Relaxed crystal structures

Li3H2 (R-3m), relaxed in r2SCAN+rVV10:
{"group": "R-3m", "cell": {"a": 2.828, "c": 22.078}, "sites": [["Li", "3a", 0, 0, 0], ["Li", "6c", 0, 0, 0.2272], ["H", "6c", 0, 0, 0.3871]]}

Zr3C2 (R-3m), relaxed in r2SCAN+rVV10:
{"group": "R-3m", "cell": {"a": 3.33, "c": 24.371}, "sites": [["Zr", "3a", 0, 0, 0], ["Zr", "6c", 0, 0, 0.2267], ["C", "6c", 0, 0, 0.3911]]}

Li5H4 (P-3m1), relaxed in r2SCAN+rVV10:
{"group": "P-3m1", "cell": {"a": 2.827, "c": 11.988}, "sites": [["Li", "1a", 0, 0, 0], ["H", "2d", "1/3", "2/3", 0.0966], ["Li", "2d", "2/3", "1/3", 0.193], ["H", "2c", 0, 0, 0.2919], ["Li", "2d", "1/3", "2/3", 0.3887]]}

Li3F2 (R-3m), relaxed in r2SCAN+rVV10:
{"group": "R-3m", "cell": {"a": 2.826, "c": 22.002}, "sites": [["Li", "3a", 0, 0, 0], ["Li", "6c", 0, 0, 0.2284], ["F", "6c", 0, 0, 0.3854]]}

Li4F3 (R-3m), relaxed in r2SCAN+rVV10:
{"group": "R-3m", "cell": {"a": 2.821, "c": 28.876}, "sites": [["F", "3a", 0, 0, 0], ["Li", "6c", 0, 0, 0.1196], ["Li", "6c", 0, 0, 0.2937], ["F", "6c", 0, 0, 0.4127]]}

Li5F2 (R-3m), relaxed in r2SCAN+rVV10:
{"group": "R-3m", "cell": {"a": 2.873, "c": 37.608}, "sites": [["Li", "3a", 0, 0, 0], ["Li", "6c", 0, 0, 0.1319], ["F", "6c", 0, 0, 0.303], ["Li", "6c", 0, 0, 0.3944]]}
